Relaxed surfaces of Sr2ThO4 (Pbam)

Miller indices refer to the conventional cell with roughly a = 6.1 Å, b = 10.5 Å, c = 3.7 Å. A slab's termination, or an adsorbate's site, needn't be the most stable one. Unless it was free, the lattice is the bulk crystal's, which may come from another functional.

A (111) slab (32 O, 16 Sr and 8 Th atoms), relaxed in PBEsol:
56
Lattice="7.1077 0 0 1.8825 10.9181 0 0 0 26.7393" pbc="T T F"
O 0.654 2.382 8.088
O 3.853 4.12 8.236
Sr 2.147 7.87 8.326
O 8.344 9.999 8.419
Sr 5.406 2.342 8.561
O 6.928 7.447 8.759
Th 1.739 4.055 8.893
Th 6.245 9.582 8.926
O 3.55 0.703 9.12
Sr 4.955 5.958 9.312
Sr 1.049 0.438 9.436
O 4.115 8.727 9.439
O 6.716 4.425 9.931
O 2.403 6.034 9.921
O 6.072 1.405 10.822
O 1.982 3.111 10.93
Sr 7.507 6.859 11.205
O 6.423 9.289 11.157
Sr 3.626 1.375 11.508
O 5.046 6.537 11.777
Th 4.254 8.649 11.841
Th 6.9 3.218 11.875
O 3.482 10.765 11.95
Sr 3.041 5.073 12.255
Sr 8.148 10.425 12.523
O 2.137 8.005 12.582
O 4.749 3.394 12.811
O 7.693 5.055 12.967
O 4.218 0.457 13.773
O 7.161 2.118 13.929
Sr 5.645 6.006 14.217
O 4.549 8.425 14.157
Sr 1.762 0.439 14.484
O 3.204 5.665 14.79
Th 5.011 2.294 14.864
Th 2.432 7.782 14.899
O 8.747 9.893 14.962
Sr 1.177 4.138 15.231
Sr 6.286 9.572 15.534
O 7.371 7.142 15.583
O 2.821 2.402 15.809
O 5.838 4.108 15.917
O 5.195 1.087 16.808
O 4.282 10.397 16.818
Sr 3.754 5.075 17.303
O 2.57 7.704 17.301
Sr 8.838 10.473 17.427
O 1.253 4.809 17.619
Th 3.064 1.457 17.846
Th 7.548 6.849 17.813
O 6.865 8.983 17.98
Sr 6.505 3.17 18.178
O 5.449 6.432 18.32
Sr 4.539 8.561 18.413
O 0.95 1.392 18.503
O 4.148 3.131 18.651

A (010) slab (8 O, 4 Sr and 2 Th atoms), relaxed in PBEsol:
14
Lattice="3.6579 0 0 0 6.0942 0 0 0 24.9975" pbc="T T F"
O 1.829 1.239 8.008
Sr 0 2.579 8.182
O 0 4.6 9.482
Th 1.829 6.049 9.844
O 0 1.338 10.372
Sr 0 3.393 11.811
O 1.829 5.179 11.931
O 1.829 2.132 13.067
Sr 0 0.346 13.187
O 0 4.385 14.626
Th 1.829 3.002 15.153
O 0 1.553 15.516
Sr 0 5.626 16.815
O 1.829 4.286 16.989

A (201) slab (40 O, 20 Sr and 10 Th atoms), relaxed in PBEsol:
70
Lattice="9.5216 0 0 0 10.458 0 0 0 26.7965" pbc="T T F"
Sr 2.29 2.054 8
Sr 7.051 3.175 8
O 4.781 2.161 8.089
O 0.02 3.068 8.089
Th 5.328 0.073 8.788
O 7.505 0.443 8.786
O 2.745 4.786 8.786
Th 0.567 5.156 8.788
O 7.803 5.434 8.795
O 3.043 10.253 8.795
O 0.975 7.23 9.464
O 5.736 8.457 9.464
Sr 3.592 7.082 9.575
Sr 8.352 8.605 9.575
Sr 8.908 1.806 10.209
Sr 4.147 3.423 10.209
O 1.92 2.081 10.379
O 6.681 3.148 10.379
O 4.809 0.44 10.971
O 0.048 4.789 10.971
Th 7.242 5.256 11.02
Th 2.482 10.431 11.02
O 4.933 5.667 11.14
O 0.172 10.02 11.14
O 7.823 7.345 11.709
O 3.062 8.342 11.709
Sr 0.838 7.096 11.947
Sr 5.599 8.591 11.947
Sr 6.09 1.88 12.517
Sr 1.33 3.349 12.517
O 8.633 2.075 12.71
O 3.872 3.154 12.71
O 2.001 0.392 13.286
O 6.762 4.837 13.286
Th 9.206 0 13.398
Th 4.446 5.229 13.398
O 2.129 5.621 13.511
O 6.89 10.066 13.511
O 5.019 7.304 14.087
O 0.258 8.383 14.087
Sr 7.562 7.109 14.28
Sr 2.801 8.577 14.28
Sr 3.292 1.867 14.849
Sr 8.053 3.362 14.849
O 5.829 2.116 15.087
O 1.068 3.113 15.087
O 8.719 0.438 15.656
O 3.958 4.791 15.656
Th 6.41 0.027 15.776
Th 1.649 5.202 15.776
O 8.843 5.669 15.826
O 4.082 10.018 15.826
O 2.21 7.31 16.417
O 6.971 8.377 16.417
Sr 4.744 7.035 16.588
Sr 9.505 8.652 16.588
Sr 0.539 1.853 17.221
Sr 5.3 3.376 17.221
O 3.155 2.001 17.333
O 7.916 3.228 17.333
O 5.849 0.205 18.002
O 1.088 5.024 18.002
Th 8.324 5.302 18.008
O 6.146 5.672 18.011
O 1.386 10.015 18.011
Th 3.564 10.385 18.008
O 8.871 7.39 18.707
O 4.11 8.297 18.707
Sr 1.84 7.283 18.796
Sr 6.601 8.404 18.796

A (110) slab (16 O, 8 Sr and 4 Th atoms), relaxed in PBEsol:
28
Lattice="3.6579 0 0 0 12.1041 0 0 0 24.8626" pbc="T T F"
Sr 0 8.621 8.02
O 1.829 1.505 8.128
O 0 6.126 8.429
Sr 0 2.907 8.539
O 0 10.767 8.986
O 1.829 8.346 9.431
Th 1.829 12.053 9.664
Th 1.829 6.071 9.87
O 1.829 3.853 10.105
O 0 1.11 10.702
Sr 0 9.156 11.213
O 0 6.539 11.256
O 1.829 10.84 11.652
Sr 0 3.335 11.865
Sr 0 12.006 12.998
O 1.829 4.502 13.211
Sr 0 6.186 13.65
O 0 8.802 13.607
O 0 2.128 14.161
O 1.829 11.489 14.758
Th 1.829 9.27 14.993
Th 1.829 3.289 15.198
O 1.829 6.996 15.431
O 0 4.575 15.877
Sr 0 0.331 16.324
O 0 9.215 16.433
O 1.829 1.733 16.735
Sr 0 6.721 16.843

A (311) slab (48 O, 24 Sr and 12 Th atoms), relaxed in PBEsol:
84
Lattice="11.0792 0 0 -3.6231 12.0181 0 0 0 26.669" pbc="T T F"
O 2.388 1.152 7.982
Sr -1.381 10.856 8.057
O -1.028 8.489 8.636
O 6.759 9.229 8.652
Th 4.327 1.51 8.962
O 4.522 3.751 8.963
Sr 0.457 6.551 9.079
Th 8.112 7.435 9.131
Sr 4.546 8.035 9.057
O 0.809 11.263 9.299
O 9.077 5.504 9.484
Sr 0.691 1.855 9.573
O 6.146 6.485 9.636
O 1.078 4.305 9.703
Sr 6.796 4.098 10.064
O 6.153 1.619 10.222
O 2.744 6.815 10.196
O -2.253 11.393 10.242
O 9.581 0.498 10.275
Th 3.146 4.477 10.591
Th 6.807 10.453 10.624
Sr 2.953 11.289 10.694
Sr -0.427 9.708 10.81
O 3.206 2.117 10.866
O 4.753 9.422 10.967
O 7.905 8.371 11.182
O -0.057 7.248 11.348
Sr -0.711 4.712 11.398
O 5.05 4.602 11.886
O 0.151 2.389 12.022
Sr 5.807 7.034 12.001
O 8.23 3.497 12.093
O 1.7 9.748 12.246
Sr 1.984 0.655 12.447
Th 9.225 1.396 12.366
Th 1.943 7.405 12.386
Sr 5.437 2.146 12.51
O 2.181 5.11 12.698
O 7.255 0.337 12.845
O 6.519 11.264 12.798
O -1.266 10.214 13.141
Sr -1.776 7.697 13.168
O 3.891 7.528 13.528
Sr 4.402 10.044 13.501
O -1.006 5.386 13.824
O 7.185 6.477 13.871
O 4.067 0.613 13.971
Sr 0.811 3.578 14.159
Sr 4.265 5.069 14.222
Th 8.103 4.327 14.303
Th 0.682 10.337 14.283
O 0.925 7.994 14.423
O 9.098 2.227 14.576
O 6.098 3.334 14.647
Sr -3.181 10.707 14.668
O 1.198 1.121 14.783
Sr 6.96 1.011 15.271
O 2.682 10.493 15.321
O 5.8 9.37 15.487
O -2.127 8.319 15.702
O 3.043 3.607 15.803
Sr 3.052 8.033 15.859
Sr -0.328 6.452 15.975
Th 6.897 7.288 16.045
Th 3.102 1.246 16.078
O 0.095 4.104 16.447
O 7.746 5.225 16.394
O 4.878 6.349 16.427
O -0.119 10.926 16.473
Sr 10.532 1.625 16.605
O 5.17 1.418 16.966
O 7.558 11.257 17.033
Sr 5.558 3.869 17.096
O 8.251 0.219 17.185
O 1.816 6.478 17.37
Th 5.593 10.307 17.538
Sr -1.92 9.706 17.612
Sr 2.168 11.191 17.59
O 1.726 1.972 17.705
Th 1.922 4.213 17.707
O 6.946 8.512 18.017
O 3.654 9.252 18.033
Sr 4.006 6.885 18.612
O 3.86 4.571 18.687

A (241) slab (48 O, 24 Sr and 12 Th atoms), relaxed in PBEsol:
84
Lattice="9.5216 0 0 1.7205 14.0382 0 0 0 26.0454" pbc="T T F"
O 8.786 5.053 8.076
Sr 1.548 5.142 8.294
O 11.125 13.68 8.534
O 5.818 6.811 8.611
O 5.304 11.336 8.601
Sr 3.065 11.823 8.644
Th 7.317 0.003 8.723
Th 8.1 7.012 8.734
O 5.135 0.28 9.047
Sr 3.744 2.27 9.037
O 10.278 7.363 9.044
Sr 5.134 9.027 9.336
O 1.392 3.02 9.428
O 5.757 3.408 9.685
O 7.542 8.971 9.715
Sr 8.402 3.576 9.907
O 8.636 12.285 9.941
O 3.045 5.286 10.143
O 2.66 9.945 10.092
Sr 9.644 10.001 10.275
Th 6.205 12.412 10.289
Th 5.299 5.513 10.423
O 7.831 1.097 10.476
Sr 0.842 0.874 10.564
O 7.621 5.899 10.68
O 3.893 12.761 10.748
Sr 2.16 7.484 10.989
O 3.216 1.788 11.288
O 4.686 7.554 11.34
Sr 5.66 1.896 11.653
O 5.666 10.643 11.735
Th 2.377 3.85 11.932
O 9.587 3.543 12.108
O 9.48 8.32 12.085
Sr 6.919 8.524 12.082
Th 3.358 10.87 12.096
O 6.825 13.472 12.203
Sr 9.368 13.3 12.35
O 4.682 4.321 12.362
O 10.578 11.14 12.489
Sr 8.887 5.913 12.823
O 1.889 5.843 12.98
O 0.291 0.367 13.065
Sr 2.815 0.298 13.223
O 2.844 9.109 13.556
O 7.019 1.89 13.684
Sr 4.054 6.949 13.695
O 6.597 6.777 13.843
O 2.114 2.668 13.937
Th 10.065 9.379 13.95
Sr 6.503 11.725 13.964
O 3.942 11.929 13.961
Th 9.325 2.361 14.114
O 7.756 9.606 14.311
Sr 6.041 4.315 14.392
O 8.736 12.695 14.706
O 8.486 4.423 14.757
Sr 1.741 12.765 15.056
O 9.529 7.488 15.297
O 4.08 0.311 15.365
Sr 1.338 5.336 15.482
Th 6.402 0.698 15.622
O 3.871 5.114 15.57
Th 7.217 7.837 15.756
Sr 3.779 10.248 15.771
O 8.656 0.925 15.903
O 10.763 10.304 15.954
Sr 3.299 2.635 16.139
O 4.786 7.964 16.105
O 5.88 11.278 16.331
O 5.944 2.802 16.36
O 0.788 3.191 16.618
Sr 8.288 11.222 16.709
Sr 7.957 3.941 17.008
O 6.567 5.93 16.998
O 3.144 12.886 17.001
Th 4.385 6.208 17.322
Th 5.322 13.237 17.312
Sr 10.357 8.426 17.401
O 8.118 8.913 17.444
O 7.604 13.438 17.434
O 2.297 6.569 17.511
Sr 0.632 1.068 17.751
O 2.916 1.158 17.969

A (301) slab (48 O, 24 Sr and 12 Th atoms), relaxed in PBEsol:
84
Lattice="10.458 0 0 0 12.5524 0 0 0 27.0107" pbc="T T F"
O 2.134 11.415 8.009
Sr 3.094 9.265 8.261
O 9.602 0.701 8.51
Th 0.065 11.154 8.673
O 3.039 6.869 8.838
Sr 1.901 4.732 9.093
O 5.397 8.743 9.116
Sr 7.36 0.224 9.241
O 0.472 9.02 9.155
Th 5.134 6.512 9.616
O 8.488 10.758 9.602
O 2.116 2.383 9.7
Sr 3.149 0.09 9.815
O 4.923 4.349 10.001
O 10.13 4.138 10.084
Sr 8.686 8.303 10.128
Th 0 1.874 10.298
O 7.214 6.295 10.388
O 3.155 10.127 10.572
O 0.578 12.12 10.694
O 5.53 12.092 10.712
Sr 7.156 3.832 10.927
Sr 1.853 7.936 10.853
O 8.304 1.476 11.056
Th 5.293 9.763 11.159
O 2.099 5.444 11.399
Sr 3.454 3.279 11.591
O 4.741 7.486 11.632
O 10.088 7.328 11.94
Sr 8.763 11.451 11.952
O 7.355 9.309 12.064
Th 0.014 5.011 12.199
O 3.172 0.794 12.255
O 0.307 2.696 12.507
Sr 1.937 11.105 12.534
O 5.735 2.697 12.692
Sr 7.077 6.872 12.806
Th 5.285 0.412 12.922
O 8.36 4.644 12.954
O 2.115 8.673 13.281
O 4.886 10.677 13.305
Sr 3.326 6.433 13.446
Sr 8.555 2.159 13.565
O 10.115 10.468 13.706
O 7.344 12.472 13.73
O 3.131 3.948 14.057
Th 0.056 8.18 14.088
Sr 1.848 1.721 14.205
O 0.506 5.896 14.318
O 5.536 5.896 14.504
Sr 7.166 10.04 14.476
Th 5.243 3.582 14.811
O 8.401 7.798 14.756
O 2.126 11.836 14.947
O 4.859 1.264 15.071
Sr 3.534 9.694 15.059
O 9.97 1.106 15.378
Sr 8.683 5.313 15.419
O 7.328 3.149 15.612
Th 0.064 11.382 15.851
O 3.075 7.117 15.955
Sr 1.927 4.76 16.084
Sr 7.082 0.656 16.158
O 5.807 9.025 16.317
O 0.301 9.053 16.299
O 8.384 11.017 16.439
O 1.985 2.298 16.623
Th 5.229 6.718 16.713
Sr 3.457 0.29 16.883
O 4.901 4.455 16.927
O 10.152 4.243 17.009
Sr 8.378 8.503 17.196
O 7.345 6.209 17.311
Th 10.363 2.08 17.395
O 3.259 10.387 17.409
Sr 2.131 8.368 17.77
Sr 7.13 3.86 17.917
O 5.701 12.125 17.856
O 0.168 12.402 17.894
O 8.268 1.724 18.172
Th 5.294 9.991 18.337
O 4.373 7.892 18.501
Sr 8.323 11.88 18.75
O 7.363 9.729 19.001

A (101) slab (32 O, 16 Sr and 8 Th atoms), relaxed in PBEsol:
56
Lattice="7.1077 0 0 0 10.458 0 0 0 28.284" pbc="T T F"
O 3.912 4.927 8.221
O 0.645 3.346 8.459
Sr 4.782 6.991 8.638
Th 1.745 5.179 8.71
Sr 5.394 3.201 8.848
O 2.463 7.3 9.169
O 6.816 6.07 9.506
O 6.398 0.252 9.552
O 3.527 1.964 9.897
Sr 0.466 8.557 10.103
Sr 1.04 1.804 10.276
Th 4.351 10.422 10.305
O 5.049 8.308 10.732
O 1.935 4.864 10.943
O 2.213 9.917 11.122
O 6.057 3.227 11.27
Th 6.868 5.284 11.745
Sr 3.01 7.131 11.675
Sr 3.61 3.375 11.948
O 0.565 7.331 12.331
O 4.588 0.356 12.512
O 4.743 5.677 12.638
O 1.597 2.044 12.844
Sr 5.663 8.57 13.234
Th 2.388 10.446 13.375
Sr 6.271 1.886 13.474
O 3.193 8.383 13.891
O 0.05 4.817 14.029
O 0.258 10.046 14.255
O 4.222 3.154 14.393
Sr 1.145 7.115 14.81
Th 5.027 5.217 14.909
Sr 1.753 3.341 15.05
O 5.818 7.273 15.44
O 2.673 0.448 15.646
O 2.828 5.585 15.772
O 6.85 2.102 15.953
Sr 3.806 8.604 16.336
Th 0.548 0.055 16.539
Sr 4.406 1.902 16.609
O 1.359 8.456 17.014
O 5.203 4.688 17.162
O 5.48 10.093 17.341
O 2.367 3.079 17.552
Th 3.064 5.193 17.979
Sr 6.375 7.033 18.008
Sr 6.949 3.328 18.181
O 3.889 7.193 18.387
O 1.017 5.481 18.732
O 0.6 0.841 18.778
O 4.952 2.071 19.115
Sr 2.021 8.43 19.436
Sr 2.633 1.762 19.646
Th 5.67 10.408 19.574
O 6.77 8.575 19.825
O 3.504 10.156 20.063
